Relaxed surfaces of La11B60Al6Ag (Pmm2)

Miller indices refer to the conventional cell with roughly a = 4.2 Å, b = 4.2 Å, c = 50.8 Å. A slab's termination, or an adsorbate's site, needn't be the most stable one. Unless it was free, the lattice is the bulk crystal's, which may come from another functional.

A (100) slab with Al11La11 beyond the crystal's formula (Ag3Al29B180La44), relaxed in r2SCAN:
256
Lattice="4.159 0 0 0 50.7251 0 0 0 36.4411" pbc="T T F"
Al 0 28.5 9.622
Al 2.079 23.733 9.785
Al 0 25.447 9.775
Al 2.079 27.073 10.108
Al 0 23.326 11.594
Al 0 27.154 11.987
La 2.079 30.077 12.018
La 2.079 20.623 12.061
Al 2.079 25.206 12.065
La 2.079 0.005 12.283
La 2.079 4.156 12.282
La 2.079 8.315 12.284
La 2.079 12.452 12.282
La 2.079 16.607 12.276
La 2.079 34.115 12.275
La 2.079 38.279 12.281
La 2.079 42.418 12.284
La 2.079 46.578 12.282
B 0 2.081 12.739
B 0 6.234 12.739
B 0 10.388 12.74
B 0 14.531 12.743
B 0 18.679 12.705
B 0 32.055 12.709
B 0 36.201 12.741
B 0 40.345 12.739
B 0 44.5 12.739
B 0 48.652 12.739
B 0 0.837 14.05
B 0 3.325 14.05
B 1.245 6.234 14.049
B 2.914 6.234 14.049
B 0 15.782 14.047
B 0 17.448 14.04
B 1.245 18.699 14.009
B 2.914 18.699 14.009
B 0 19.967 13.983
Al 0 22.104 13.951
Al 2.079 27.034 14.01
B 0 30.777 13.993
B 1.245 32.032 14.009
B 2.914 32.032 14.009
B 0 33.284 14.041
B 0 34.951 14.047
B 1.245 36.192 14.05
B 2.914 36.192 14.05
B 1.246 44.499 14.049
B 2.913 44.499 14.049
B 0 47.409 14.05
B 1.246 48.652 14.05
B 2.913 48.652 14.05
B 0 49.896 14.05
B 1.246 2.081 14.05
B 2.913 2.081 14.05
B 0 4.99 14.05
B 0 7.477 14.05
B 0 9.143 14.051
B 1.246 10.387 14.052
B 2.913 10.387 14.052
B 0 11.631 14.052
B 0 13.296 14.055
B 1.245 14.539 14.052
B 2.914 14.539 14.052
Ag 2.079 23.585 14.136
Al 0 28.656 14.074
B 0 37.437 14.054
B 0 39.102 14.051
B 1.246 40.347 14.052
B 2.913 40.347 14.052
B 0 41.59 14.051
B 0 43.256 14.051
B 0 45.743 14.051
B 0 2.081 15.312
B 0 6.234 15.312
B 0 10.387 15.314
B 0 14.541 15.312
B 0 18.718 15.285
B 0 32.025 15.287
B 0 36.192 15.311
B 0 40.345 15.314
B 0 44.499 15.312
B 0 48.653 15.312
La 2.079 0.006 16.082
La 2.079 4.156 16.083
La 2.079 8.318 16.084
La 2.079 12.456 16.085
La 2.079 16.652 16.075
La 2.079 20.604 16.07
Al 0 23.617 16.083
Al 2.079 25.351 16.106
Al 0 27.04 16.131
La 2.079 30.16 16.093
La 2.079 34.088 16.085
La 2.079 38.28 16.085
La 2.079 42.417 16.084
La 2.079 46.576 16.083
B 0 2.081 16.975
B 0 6.236 16.975
B 0 10.391 16.976
B 0 14.55 16.976
B 0 18.722 16.966
B 0 32.022 16.965
B 0 36.186 16.975
B 0 40.344 16.975
B 0 44.498 16.975
B 0 48.653 16.975
B 0 0.838 18.221
B 1.246 2.082 18.221
B 2.913 2.082 18.221
B 0 3.326 18.221
B 0 4.992 18.221
B 1.245 6.236 18.221
B 2.914 6.236 18.221
B 0 7.48 18.221
B 0 9.147 18.221
B 1.246 10.392 18.221
B 2.913 10.392 18.221
B 0 11.637 18.221
B 0 13.306 18.221
B 1.245 14.551 18.221
B 2.914 14.551 18.221
B 0 15.797 18.221
B 0 17.467 18.221
B 1.245 18.715 18.221
B 2.914 18.715 18.221
B 0 19.983 18.221
Al 0 22.131 18.221
Ag 2.079 23.676 18.221
Al 2.079 26.994 18.221
Al 0 28.615 18.221
B 0 30.759 18.221
B 1.246 32.023 18.221
B 2.913 32.023 18.221
B 0 33.273 18.221
B 0 34.941 18.221
B 1.245 36.186 18.221
B 2.914 36.186 18.221
B 0 37.43 18.221
B 0 39.098 18.221
B 1.246 40.343 18.221
B 2.913 40.343 18.221
B 0 41.588 18.221
B 0 43.254 18.221
B 1.246 44.498 18.221
B 2.913 44.498 18.221
B 0 45.742 18.221
B 0 47.409 18.221
B 1.246 48.652 18.221
B 2.913 48.652 18.221
B 0 49.896 18.221
B 0 2.081 19.466
B 0 6.236 19.466
B 0 10.391 19.466
B 0 14.55 19.465
B 0 18.722 19.475
B 0 32.022 19.476
B 0 36.186 19.466
B 0 40.344 19.466
B 0 44.498 19.466
B 0 48.653 19.466
Al 2.079 25.351 20.335
Al 0 27.04 20.31
La 2.079 30.16 20.348
La 2.079 0.006 20.359
La 2.079 4.156 20.358
La 2.079 8.318 20.357
La 2.079 12.456 20.356
La 2.079 16.652 20.366
La 2.079 20.604 20.371
Al 0 23.617 20.358
La 2.079 34.088 20.356
La 2.079 38.28 20.356
La 2.079 42.417 20.357
La 2.079 46.576 20.358
B 0 2.081 21.129
B 0 6.234 21.129
B 0 10.387 21.127
B 0 14.541 21.129
B 0 36.192 21.13
B 0 40.345 21.128
B 0 44.499 21.129
B 0 48.653 21.129
B 0 18.718 21.156
B 0 32.025 21.154
Ag 2.079 23.585 22.305
B 0 0.837 22.392
B 1.246 2.081 22.391
B 2.913 2.081 22.391
B 0 3.325 22.392
B 0 4.99 22.391
B 1.245 6.234 22.392
B 2.914 6.234 22.392
B 0 7.477 22.391
B 0 9.143 22.39
B 1.246 10.387 22.389
B 2.913 10.387 22.389
B 0 11.631 22.389
B 0 13.296 22.386
B 1.245 14.539 22.39
B 2.914 14.539 22.39
B 0 15.782 22.394
B 0 17.448 22.401
B 1.245 18.699 22.432
B 2.914 18.699 22.432
Al 2.079 27.034 22.432
Al 0 28.656 22.367
B 0 30.777 22.448
B 1.245 32.032 22.432
B 2.914 32.032 22.432
B 0 33.284 22.4
B 0 34.951 22.394
B 1.245 36.192 22.392
B 2.914 36.192 22.392
B 0 37.437 22.388
B 0 39.102 22.39
B 1.246 40.347 22.389
B 2.913 40.347 22.389
B 0 41.59 22.391
B 0 43.256 22.391
B 1.246 44.499 22.392
B 2.913 44.499 22.392
B 0 45.743 22.391
B 0 47.409 22.392
B 1.246 48.652 22.391
B 2.913 48.652 22.391
B 0 49.896 22.392
B 0 19.967 22.458
Al 0 22.104 22.49
B 0 2.081 23.702
B 0 6.234 23.702
B 0 10.388 23.701
B 0 14.531 23.698
B 0 18.679 23.736
B 0 32.055 23.732
B 0 36.201 23.7
B 0 40.345 23.702
B 0 44.5 23.702
B 0 48.652 23.702
La 2.079 0.005 24.158
La 2.079 4.156 24.159
La 2.079 8.315 24.157
La 2.079 12.452 24.159
La 2.079 16.607 24.165
La 2.079 34.115 24.166
La 2.079 38.279 24.16
La 2.079 42.418 24.157
La 2.079 46.578 24.159
La 2.079 20.623 24.38
Al 2.079 25.206 24.377
La 2.079 30.077 24.423
Al 0 27.154 24.454
Al 0 23.326 24.847
Al 2.079 27.073 26.333
Al 2.079 23.733 26.657
Al 0 25.447 26.667
Al 0 28.5 26.819

A (100) slab with Al13La11 beyond the crystal's formula (Ag3Al31B180La44), relaxed in r2SCAN:
258
Lattice="4.159 0 0 0 50.7251 0 0 0 36.4411" pbc="T T F"
Al 0 25.395 9.451
Al 0 22.566 9.666
Al 0 28.252 9.699
Al 2.079 24 10.27
Al 2.079 26.8 10.298
La 2.079 20.629 11.996
La 2.079 30.1 12.017
Al 0 23.694 12.139
Al 0 27.039 12.133
La 2.079 0.005 12.28
La 2.079 4.142 12.28
La 2.079 8.286 12.282
La 2.079 12.41 12.278
La 2.079 16.557 12.263
La 2.079 34.173 12.266
La 2.079 38.324 12.278
La 2.079 42.448 12.282
La 2.079 46.592 12.28
Al 2.079 25.366 12.607
B 0 2.074 12.739
B 0 6.212 12.739
B 0 10.352 12.739
B 0 14.479 12.738
B 0 18.619 12.694
B 0 32.114 12.699
B 0 36.256 12.737
B 0 40.383 12.739
B 0 44.522 12.739
B 0 48.66 12.739
B 0 0.834 14.049
B 0 3.314 14.049
B 0 4.973 14.05
B 1.246 6.213 14.05
B 2.913 6.213 14.05
B 0 7.452 14.05
B 0 11.591 14.05
B 1.245 14.49 14.047
B 2.914 14.49 14.047
B 0 15.728 14.037
B 0 17.388 14.027
B 1.245 18.637 13.998
B 2.914 18.637 13.998
B 0 19.881 13.981
B 0 30.861 13.993
B 1.246 32.102 14.001
B 2.913 32.102 14.001
B 0 33.349 14.031
B 0 35.008 14.038
B 1.245 36.245 14.047
B 2.914 36.245 14.047
B 0 43.282 14.05
B 1.246 44.521 14.049
B 2.913 44.521 14.049
B 0 45.761 14.05
B 0 47.42 14.049
B 0 49.9 14.049
B 1.246 2.074 14.05
B 2.913 2.074 14.05
B 0 9.112 14.05
B 1.246 10.351 14.052
B 2.913 10.351 14.052
B 0 13.25 14.052
Al 0 21.964 14.053
Al 0 28.783 14.079
B 0 37.485 14.051
B 0 39.143 14.05
B 1.246 40.384 14.052
B 2.913 40.384 14.052
B 0 41.623 14.05
B 1.246 48.66 14.05
B 2.913 48.66 14.05
Ag 2.079 23.401 14.216
Al 2.079 27.341 14.224
B 0 2.074 15.312
B 0 6.213 15.312
B 0 10.352 15.314
B 0 14.493 15.309
B 0 18.641 15.278
B 0 32.098 15.283
B 0 36.242 15.309
B 0 40.381 15.314
B 0 44.521 15.312
B 0 48.66 15.312
Al 2.079 25.348 16.009
La 2.079 0.005 16.082
La 2.079 4.142 16.083
La 2.079 8.289 16.083
La 2.079 12.416 16.083
La 2.079 16.587 16.076
La 2.079 20.517 16.089
Al 0 23.575 16.102
Al 0 27.1 16.135
La 2.079 30.234 16.083
La 2.079 34.148 16.079
La 2.079 38.321 16.084
La 2.079 42.447 16.084
La 2.079 46.59 16.083
B 0 2.074 16.975
B 0 6.215 16.975
B 0 10.356 16.975
B 0 14.501 16.975
B 0 18.655 16.964
B 0 32.08 16.964
B 0 36.233 16.975
B 0 40.378 16.975
B 0 44.519 16.975
B 0 48.66 16.975
B 0 0.834 18.221
B 1.246 2.075 18.221
B 2.913 2.075 18.221
B 0 3.315 18.221
B 0 4.975 18.221
B 1.246 6.215 18.221
B 2.913 6.215 18.221
B 0 7.456 18.221
B 0 9.116 18.221
B 1.246 10.357 18.221
B 2.913 10.357 18.221
B 0 11.599 18.221
B 0 13.261 18.221
B 1.245 14.503 18.221
B 2.914 14.503 18.221
B 0 15.745 18.221
B 0 17.408 18.221
B 1.244 18.653 18.221
B 2.915 18.653 18.221
B 0 19.926 18.221
Al 0 22.084 18.221
Ag 2.079 23.681 18.221
Al 2.079 26.957 18.221
Al 0 28.647 18.221
B 0 30.81 18.221
B 1.245 32.08 18.221
B 2.914 32.08 18.221
B 0 33.325 18.221
B 0 34.989 18.221
B 1.245 36.232 18.221
B 2.914 36.232 18.221
B 0 37.473 18.221
B 0 39.135 18.221
B 1.246 40.377 18.221
B 2.913 40.377 18.221
B 0 41.618 18.221
B 0 43.278 18.221
B 1.246 44.519 18.221
B 2.913 44.519 18.221
B 0 45.76 18.221
B 0 47.419 18.221
B 1.246 48.659 18.221
B 2.913 48.659 18.221
B 0 49.9 18.221
B 0 2.074 19.466
B 0 6.215 19.466
B 0 10.356 19.466
B 0 14.501 19.466
B 0 18.655 19.477
B 0 32.08 19.477
B 0 36.233 19.466
B 0 40.378 19.466
B 0 44.519 19.466
B 0 48.66 19.466
Al 0 23.575 20.339
Al 0 27.1 20.306
La 2.079 0.005 20.359
La 2.079 4.142 20.358
La 2.079 8.289 20.358
La 2.079 12.416 20.358
La 2.079 16.587 20.365
La 2.079 20.517 20.352
Al 2.079 25.348 20.432
La 2.079 30.234 20.358
La 2.079 34.148 20.362
La 2.079 38.321 20.357
La 2.079 42.447 20.357
La 2.079 46.59 20.358
B 0 2.074 21.129
B 0 6.213 21.129
B 0 10.352 21.128
B 0 14.493 21.132
B 0 36.242 21.132
B 0 40.381 21.128
B 0 44.521 21.129
B 0 48.66 21.129
B 0 18.641 21.163
B 0 32.098 21.158
Ag 2.079 23.401 22.225
Al 2.079 27.341 22.217
B 0 0.834 22.392
B 1.246 2.074 22.391
B 2.913 2.074 22.391
B 0 3.314 22.392
B 0 4.973 22.392
B 1.246 6.213 22.392
B 2.913 6.213 22.392
B 0 7.452 22.391
B 0 9.112 22.391
B 1.246 10.351 22.389
B 2.913 10.351 22.389
B 0 11.591 22.391
B 0 13.25 22.389
B 1.245 14.49 22.394
B 2.914 14.49 22.394
B 0 15.728 22.404
B 0 17.388 22.414
B 1.245 18.637 22.443
B 2.914 18.637 22.443
Al 0 21.964 22.388
Al 0 28.783 22.362
B 0 30.861 22.448
B 1.246 32.102 22.44
B 2.913 32.102 22.44
B 0 33.349 22.41
B 0 35.008 22.403
B 1.245 36.245 22.394
B 2.914 36.245 22.394
B 0 37.485 22.39
B 0 39.143 22.391
B 1.246 40.384 22.389
B 2.913 40.384 22.389
B 0 41.623 22.391
B 0 43.282 22.391
B 1.246 44.521 22.392
B 2.913 44.521 22.392
B 0 45.761 22.392
B 0 47.42 22.393
B 1.246 48.66 22.391
B 2.913 48.66 22.391
B 0 49.9 22.392
B 0 19.881 22.46
B 0 2.074 23.703
B 0 6.212 23.702
B 0 10.352 23.702
B 0 14.479 23.703
B 0 18.619 23.747
B 0 32.114 23.742
B 0 36.256 23.704
B 0 40.383 23.702
B 0 44.522 23.702
B 0 48.66 23.703
Al 2.079 25.366 23.834
La 2.079 0.005 24.161
La 2.079 4.142 24.161
La 2.079 8.286 24.159
La 2.079 12.41 24.163
La 2.079 16.557 24.178
La 2.079 34.173 24.175
La 2.079 38.324 24.163
La 2.079 42.448 24.159
La 2.079 46.592 24.161
Al 0 23.694 24.303
Al 0 27.039 24.308
La 2.079 20.629 24.445
La 2.079 30.1 24.424
Al 2.079 26.8 26.143
Al 2.079 24 26.172
Al 0 28.252 26.742
Al 0 22.566 26.775
Al 0 25.395 26.99

A (100) slab with Ag2Al11La11 beyond the crystal's formula (Ag5Al29B180La44), relaxed in r2SCAN:
258
Lattice="4.159 0 0 0 50.7251 0 0 0 36.4411" pbc="T T F"
Al 0 22.3 9.707
Al 0 25.349 9.743
Al 0 28.421 9.696
Ag 2.079 23.827 10.096
Al 2.079 26.961 10.159
La 2.079 20.602 11.964
La 2.079 30.083 12.015
Al 0 23.564 12.08
Al 0 27.101 12.074
La 2.079 4.117 12.28
La 2.079 8.263 12.281
La 2.079 12.39 12.279
La 2.079 16.537 12.263
La 2.079 34.143 12.268
La 2.079 38.294 12.278
La 2.079 42.421 12.282
La 2.079 46.566 12.28
La 2.079 50.705 12.28
Al 2.079 25.308 12.356
B 0 2.049 12.738
B 0 6.189 12.739
B 0 10.329 12.739
B 0 14.46 12.74
B 0 18.588 12.703
B 0 32.088 12.708
B 0 36.225 12.739
B 0 40.355 12.739
B 0 44.495 12.739
B 0 48.634 12.738
B 0 0.809 14.049
B 1.246 2.05 14.05
B 2.913 2.05 14.05
B 0 3.29 14.048
B 0 4.949 14.049
B 1.246 6.189 14.049
B 2.913 6.189 14.049
B 0 7.429 14.049
B 0 11.568 14.05
B 1.245 14.466 14.049
B 2.914 14.466 14.049
B 0 15.706 14.043
B 0 17.365 14.037
B 1.244 18.615 14.002
B 2.914 18.615 14.002
B 0 19.861 13.984
B 0 30.826 13.998
B 1.245 32.07 14.008
B 2.914 32.07 14.008
B 0 33.319 14.038
B 0 34.979 14.042
B 1.245 36.216 14.048
B 2.914 36.216 14.048
B 0 39.115 14.05
B 0 41.595 14.05
B 0 43.255 14.05
B 1.246 44.495 14.049
B 2.913 44.495 14.049
B 0 45.735 14.049
B 0 47.394 14.048
B 1.246 48.634 14.05
B 2.913 48.634 14.05
B 0 49.875 14.049
B 0 9.088 14.05
B 1.246 10.329 14.052
B 2.913 10.329 14.052
B 0 13.227 14.052
Al 0 21.953 14.061
Al 2.079 27.218 14.137
Al 0 28.731 14.093
B 0 37.456 14.052
B 1.246 40.356 14.052
B 2.913 40.356 14.052
Ag 2.079 23.441 14.158
B 0 2.049 15.312
B 0 6.189 15.312
B 0 10.329 15.313
B 0 14.47 15.311
B 0 18.622 15.281
B 0 32.067 15.287
B 0 36.214 15.31
B 0 40.355 15.313
B 0 44.495 15.312
B 0 48.635 15.312
Al 2.079 25.332 16.037
La 2.079 4.118 16.084
La 2.079 8.265 16.083
La 2.079 12.394 16.085
La 2.079 16.561 16.083
La 2.079 20.506 16.091
Al 0 23.569 16.097
Al 0 27.066 16.135
La 2.079 30.197 16.093
La 2.079 34.119 16.086
La 2.079 38.293 16.085
La 2.079 42.42 16.084
La 2.079 46.565 16.083
La 2.079 50.706 16.082
B 0 2.049 16.975
B 0 6.191 16.975
B 0 10.333 16.975
B 0 14.478 16.975
B 0 18.638 16.965
B 0 32.052 16.966
B 0 36.207 16.975
B 0 40.352 16.975
B 0 44.493 16.975
B 0 48.635 16.975
B 0 0.81 18.221
B 1.246 2.05 18.221
B 2.913 2.05 18.221
B 0 3.291 18.221
B 0 4.951 18.221
B 1.246 6.191 18.221
B 2.913 6.191 18.221
B 0 7.432 18.221
B 0 9.093 18.221
B 1.246 10.333 18.221
B 2.913 10.333 18.221
B 0 11.575 18.221
B 0 13.238 18.221
B 1.245 14.48 18.221
B 2.914 14.48 18.221
B 0 15.724 18.221
B 0 17.388 18.221
B 1.245 18.634 18.221
B 2.914 18.634 18.221
B 0 19.906 18.221
Al 0 22.068 18.221
Ag 2.079 23.648 18.221
Al 2.079 26.96 18.221
Al 0 28.63 18.221
B 0 30.785 18.221
B 1.245 32.054 18.221
B 2.914 32.054 18.221
B 0 33.3 18.221
B 0 34.963 18.221
B 1.245 36.206 18.221
B 2.914 36.206 18.221
B 0 37.447 18.221
B 0 39.109 18.221
B 1.246 40.352 18.221
B 2.913 40.352 18.221
B 0 41.592 18.221
B 0 43.253 18.221
B 1.246 44.493 18.221
B 2.913 44.493 18.221
B 0 45.734 18.221
B 0 47.394 18.221
B 1.246 48.634 18.221
B 2.913 48.634 18.221
B 0 49.875 18.221
B 0 2.049 19.466
B 0 6.191 19.466
B 0 10.333 19.466
B 0 14.478 19.466
B 0 18.638 19.476
B 0 32.052 19.475
B 0 36.207 19.466
B 0 40.352 19.466
B 0 44.493 19.466
B 0 48.635 19.466
Al 0 23.569 20.344
Al 0 27.066 20.306
La 2.079 30.197 20.348
La 2.079 4.118 20.357
La 2.079 8.265 20.358
La 2.079 12.394 20.356
La 2.079 16.561 20.358
La 2.079 20.506 20.351
Al 2.079 25.332 20.405
La 2.079 34.119 20.355
La 2.079 38.293 20.356
La 2.079 42.42 20.357
La 2.079 46.565 20.358
La 2.079 50.706 20.359
B 0 2.049 21.129
B 0 6.189 21.129
B 0 10.329 21.128
B 0 14.47 21.13
B 0 36.214 21.131
B 0 40.355 21.128
B 0 44.495 21.129
B 0 48.635 21.129
B 0 18.622 21.16
B 0 32.067 21.154
Ag 2.079 23.441 22.283
Al 2.079 27.218 22.304
Al 0 28.731 22.349
B 0 0.809 22.392
B 1.246 2.05 22.391
B 2.913 2.05 22.391
B 0 3.29 22.393
B 0 4.949 22.392
B 1.246 6.189 22.392
B 2.913 6.189 22.392
B 0 7.429 22.392
B 0 9.088 22.391
B 1.246 10.329 22.389
B 2.913 10.329 22.389
B 0 11.568 22.391
B 0 13.227 22.389
B 1.245 14.466 22.392
B 2.914 14.466 22.392
B 0 15.706 22.398
B 0 17.365 22.404
B 1.244 18.615 22.439
B 2.914 18.615 22.439
Al 0 21.953 22.38
B 0 30.826 22.443
B 1.245 32.07 22.433
B 2.914 32.07 22.433
B 0 33.319 22.403
B 0 34.979 22.399
B 1.245 36.216 22.393
B 2.914 36.216 22.393
B 0 37.456 22.39
B 0 39.115 22.391
B 1.246 40.356 22.389
B 2.913 40.356 22.389
B 0 41.595 22.391
B 0 43.255 22.391
B 1.246 44.495 22.392
B 2.913 44.495 22.392
B 0 45.735 22.392
B 0 47.394 22.393
B 1.246 48.634 22.391
B 2.913 48.634 22.391
B 0 49.875 22.392
B 0 19.861 22.458
B 0 2.049 23.703
B 0 6.189 23.702
B 0 10.329 23.702
B 0 14.46 23.701
B 0 18.588 23.738
B 0 32.088 23.733
B 0 36.225 23.702
B 0 40.355 23.702
B 0 44.495 23.702
B 0 48.634 23.703
Al 2.079 25.308 24.085
La 2.079 4.117 24.161
La 2.079 8.263 24.16
La 2.079 12.39 24.162
La 2.079 16.537 24.178
La 2.079 34.143 24.173
La 2.079 38.294 24.163
La 2.079 42.421 24.159
La 2.079 46.566 24.162
La 2.079 50.705 24.161
Al 0 23.564 24.361
Al 0 27.101 24.367
La 2.079 30.083 24.426
La 2.079 20.602 24.477
Ag 2.079 23.827 26.345
Al 2.079 26.961 26.282
Al 0 22.3 26.734
Al 0 25.349 26.699
Al 0 28.421 26.745

A (100) slab with AgAl3B60La20 beyond the crystal's formula (Ag3Al15B180La42), relaxed in r2SCAN:
240
Lattice="4.159 0 0 0 50.7251 0 0 0 28.1207" pbc="T T F"
La 2.079 30.172 8.032
La 2.079 -0.002 8.122
La 2.079 4.152 8.123
La 2.079 8.306 8.121
La 2.079 12.482 8.122
La 2.079 16.749 8.094
La 2.079 34.116 8.132
La 2.079 38.273 8.121
La 2.079 42.413 8.124
La 2.079 46.569 8.121
B 0 2.075 8.579
B 0 6.23 8.578
B 0 10.384 8.578
B 0 14.535 8.593
B 0 18.558 8.607
B 0 32.022 8.567
B 0 36.189 8.583
B 0 40.335 8.58
B 0 44.493 8.579
B 0 48.647 8.579
Al 0 22.076 9.59
Al 0 28.574 9.725
B 0 19.917 9.786
B 0 0.831 9.89
B 1.246 2.075 9.889
B 2.913 2.075 9.889
B 0 3.319 9.89
B 0 4.985 9.889
B 1.245 6.229 9.889
B 2.914 6.229 9.889
B 0 7.474 9.888
B 0 9.14 9.888
B 1.245 10.384 9.888
B 2.914 10.384 9.888
B 0 11.625 9.888
B 0 13.292 9.894
B 1.244 14.539 9.897
B 2.915 14.539 9.897
B 0 15.767 9.922
B 1.236 18.683 9.868
B 2.923 18.683 9.868
Al 2.079 27.031 9.855
B 0 30.732 9.874
B 1.245 32.018 9.879
B 2.914 32.018 9.879
B 0 33.273 9.893
B 0 34.941 9.889
B 1.245 36.184 9.893
B 2.914 36.184 9.893
B 0 37.428 9.895
B 0 39.094 9.892
B 1.246 40.34 9.892
B 2.913 40.34 9.892
B 0 41.582 9.89
B 0 43.249 9.89
B 1.245 44.492 9.889
B 2.914 44.492 9.889
B 0 45.736 9.89
B 0 47.402 9.89
B 1.245 48.646 9.89
B 2.914 48.646 9.89
B 0 49.89 9.889
B 0 17.426 9.976
Ag 2.079 23.559 10.01
B 0 18.713 11.136
B 0 32.016 11.145
B 0 2.074 11.152
B 0 6.23 11.152
B 0 10.383 11.151
B 0 14.523 11.158
B 0 36.187 11.153
B 0 40.338 11.153
B 0 44.492 11.152
B 0 48.646 11.152
La 2.079 0.001 11.922
La 2.079 4.152 11.923
La 2.079 8.303 11.921
La 2.079 12.457 11.938
La 2.079 20.619 11.876
Al 0 23.59 11.859
Al 2.079 25.37 11.894
Al 0 27.119 11.918
La 2.079 30.112 11.926
La 2.079 34.065 11.912
La 2.079 38.27 11.925
La 2.079 42.41 11.923
La 2.079 46.569 11.922
La 2.079 16.6 11.995
B 0 2.075 12.815
B 0 6.23 12.815
B 0 10.383 12.815
B 0 14.538 12.818
B 0 18.752 12.814
B 0 32.016 12.812
B 0 36.178 12.816
B 0 40.337 12.815
B 0 44.491 12.815
B 0 48.646 12.815
B 0 0.831 14.06
B 1.246 2.075 14.06
B 2.913 2.075 14.06
B 0 3.319 14.06
B 0 4.985 14.06
B 1.246 6.229 14.06
B 2.913 6.229 14.06
B 0 7.473 14.06
B 0 9.139 14.06
B 1.245 10.382 14.06
B 2.914 10.382 14.06
B 0 11.627 14.06
B 0 13.296 14.06
B 1.245 14.542 14.06
B 2.914 14.542 14.06
B 0 15.799 14.06
B 0 17.477 14.06
B 1.246 18.737 14.06
B 2.913 18.737 14.06
B 0 20.012 14.06
Al 0 22.163 14.06
Ag 2.079 23.745 14.06
Al 2.079 26.997 14.06
Al 0 28.617 14.06
B 0 30.76 14.06
B 1.245 32.021 14.06
B 2.914 32.021 14.06
B 0 33.267 14.06
B 0 34.935 14.06
B 1.245 36.179 14.06
B 2.914 36.179 14.06
B 0 37.423 14.06
B 0 39.091 14.06
B 1.246 40.336 14.06
B 2.913 40.336 14.06
B 0 41.58 14.06
B 0 43.247 14.06
B 1.245 44.491 14.06
B 2.914 44.491 14.06
B 0 45.735 14.06
B 0 47.402 14.06
B 1.245 48.646 14.06
B 2.914 48.646 14.06
B 0 49.89 14.06
B 0 2.075 15.306
B 0 6.23 15.306
B 0 10.383 15.306
B 0 14.538 15.303
B 0 18.752 15.307
B 0 32.016 15.309
B 0 36.178 15.305
B 0 40.337 15.305
B 0 44.491 15.306
B 0 48.646 15.306
La 2.079 16.6 16.125
La 2.079 0.001 16.199
La 2.079 4.152 16.198
La 2.079 8.303 16.2
La 2.079 12.457 16.183
La 2.079 20.619 16.245
Al 2.079 25.37 16.226
Al 0 27.119 16.203
La 2.079 30.112 16.195
La 2.079 34.065 16.209
La 2.079 38.27 16.196
La 2.079 42.41 16.198
La 2.079 46.569 16.199
Al 0 23.59 16.262
B 0 2.074 16.969
B 0 6.23 16.969
B 0 10.383 16.97
B 0 14.523 16.962
B 0 18.713 16.985
B 0 32.016 16.976
B 0 36.187 16.967
B 0 40.338 16.967
B 0 44.492 16.969
B 0 48.646 16.969
B 0 17.426 18.144
Ag 2.079 23.559 18.111
B 0 0.831 18.231
B 1.246 2.075 18.232
B 2.913 2.075 18.232
B 0 3.319 18.231
B 0 4.985 18.231
B 1.245 6.229 18.232
B 2.914 6.229 18.232
B 0 7.474 18.233
B 0 9.14 18.233
B 1.245 10.384 18.233
B 2.914 10.384 18.233
B 0 11.625 18.232
B 0 13.292 18.227
B 1.244 14.539 18.224
B 2.915 14.539 18.224
B 0 15.767 18.199
B 0 30.732 18.246
B 1.245 32.018 18.241
B 2.914 32.018 18.241
B 0 33.273 18.228
B 0 34.941 18.232
B 1.245 36.184 18.228
B 2.914 36.184 18.228
B 0 37.428 18.226
B 0 39.094 18.229
B 1.246 40.34 18.229
B 2.913 40.34 18.229
B 0 41.582 18.23
B 0 43.249 18.231
B 1.245 44.492 18.232
B 2.914 44.492 18.232
B 0 45.736 18.231
B 0 47.402 18.231
B 1.245 48.646 18.231
B 2.914 48.646 18.231
B 0 49.89 18.232
B 1.236 18.683 18.252
B 2.923 18.683 18.252
B 0 19.917 18.334
Al 2.079 27.031 18.265
Al 0 28.574 18.396
Al 0 22.076 18.53
B 0 2.075 19.542
B 0 6.23 19.543
B 0 10.384 19.543
B 0 14.535 19.528
B 0 18.558 19.513
B 0 36.189 19.538
B 0 40.335 19.541
B 0 44.493 19.542
B 0 48.647 19.542
B 0 32.022 19.554
La 2.079 -0.002 19.999
La 2.079 4.152 19.998
La 2.079 8.306 20
La 2.079 12.482 19.998
La 2.079 16.749 20.026
La 2.079 34.116 19.988
La 2.079 38.273 19.999
La 2.079 42.413 19.997
La 2.079 46.569 19.999
La 2.079 30.172 20.089
